Relaxed structures: P63/mmc ZrNi3(10-11) on P42/mnm TaO2(100)

3 cells of ZrNi3(10-11) on 7 of TaO2(100), with [01-1-1] along [013]; the film is strained by +2.6% and −1.8% in the plane and −0.1% along its normal. The learned potential PET-MAD placed the film on the substrate, for up to three pairs of terminations. DFT then relaxed up to 6 Å on each side of the interface, with the rest of the substrate held and the rest of the film rigid, and the same atoms of each slab alone.

The strained slab of P63/mmc ZrNi3(10-11) alone (72 Ni and 24 Zr atoms), relaxed in r2SCAN+rVV10:
96
Lattice="-8.5602 4.948 0 -2.8534 -9.896 0 0 0 25.6" pbc="T T F"
Ni -6.944 -6.995 7.218
Ni -7.939 -4.503 7.242
Ni -8.846 -2.047 7.218
Ni -2.188 -2.047 7.218
Ni -9.841 0.445 7.242
Ni -3.183 0.445 7.242
Ni -3.747 -8.579 7.74
Ni -4.777 -5.883 7.718
Ni -5.649 -3.631 7.74
Ni -6.679 -0.935 7.718
Ni -7.552 1.317 7.74
Ni -8.581 4.013 7.718
Zr -2.37 -6.45 8.602
Ni -10.031 -3.988 8.6
Ni -3.373 -3.988 8.6
Zr -4.273 -1.502 8.602
Ni -5.275 0.96 8.6
Zr -6.175 3.446 8.602
Ni -6.674 -5.384 9.116
Ni -8.577 -0.436 9.116
Ni -1.919 -0.436 9.116
Zr -5.716 -7.85 9.207
Zr -7.618 -2.902 9.207
Zr -0.96 -2.902 9.207
Ni -4.372 -5.707 10.142
Ni -6.275 -0.759 10.142
Ni -8.177 4.189 10.142
Ni -3.339 -8.402 10.17
Ni -5.241 -3.454 10.17
Ni -7.143 1.494 10.17
Ni -8.785 -4.768 10.723
Ni -2.127 -4.768 10.723
Ni -4.029 0.18 10.723
Ni -9.675 -2.462 10.751
Ni -3.017 -2.462 10.751
Ni -4.92 2.486 10.751
Zr -6.41 -5.296 11.729
Zr -8.312 -0.348 11.729
Zr -1.655 -0.348 11.729
Ni -5.523 -7.796 11.839
Ni -7.425 -2.848 11.839
Ni -9.327 2.1 11.839
Ni -10.659 -4.217 12.193
Ni -4.001 -4.217 12.193
Ni -5.903 0.731 12.193
Zr -3.119 -6.716 12.253
Zr -5.022 -1.768 12.253
Zr -6.924 3.18 12.253
Ni -8.402 -4.58 13.247
Ni -1.744 -4.58 13.247
Ni -3.646 0.368 13.247
Ni -7.397 -7.24 13.268
Ni -9.299 -2.292 13.268
Ni -2.641 -2.292 13.268
Ni -4.232 -8.553 13.837
Ni -6.134 -3.605 13.837
Ni -8.036 1.343 13.837
Ni -5.118 -6.274 13.855
Ni -7.021 -1.326 13.855
Ni -8.923 3.622 13.855
Zr -10.398 -4.131 14.829
Zr -3.74 -4.131 14.829
Zr -5.642 0.817 14.829
Ni -2.868 -6.639 14.908
Ni -4.77 -1.691 14.908
Ni -6.672 3.257 14.908
Ni -6.097 -8.008 15.335
Zr -7.139 -5.573 15.317
Ni -7.999 -3.06 15.335
Ni -1.341 -3.06 15.335
Zr -9.041 -0.625 15.317
Zr -2.383 -0.625 15.317
Ni -3.849 -8.391 16.344
Ni -5.751 -3.443 16.344
Ni -7.654 1.505 16.344
Ni -4.747 -6.08 16.36
Ni -6.65 -1.132 16.36
Ni -8.552 3.816 16.36
Ni -9.123 -5.036 16.997
Ni -2.466 -5.036 16.997
Ni -10.082 -2.502 16.968
Ni -3.424 -2.502 16.968
Ni -4.368 -0.088 16.997
Ni -5.326 2.446 16.968
Ni -6.873 -5.475 17.819
Ni -8.775 -0.527 17.819
Ni -2.118 -0.527 17.819
Zr -5.81 -7.898 17.955
Zr -7.712 -2.95 17.955
Zr -1.054 -2.95 17.955
Ni -3.42 -6.862 18.23
Ni -5.322 -1.914 18.23
Ni -7.225 3.034 18.23
Zr -11.229 -4.463 18.369
Zr -4.571 -4.463 18.369
Zr -6.473 0.485 18.369
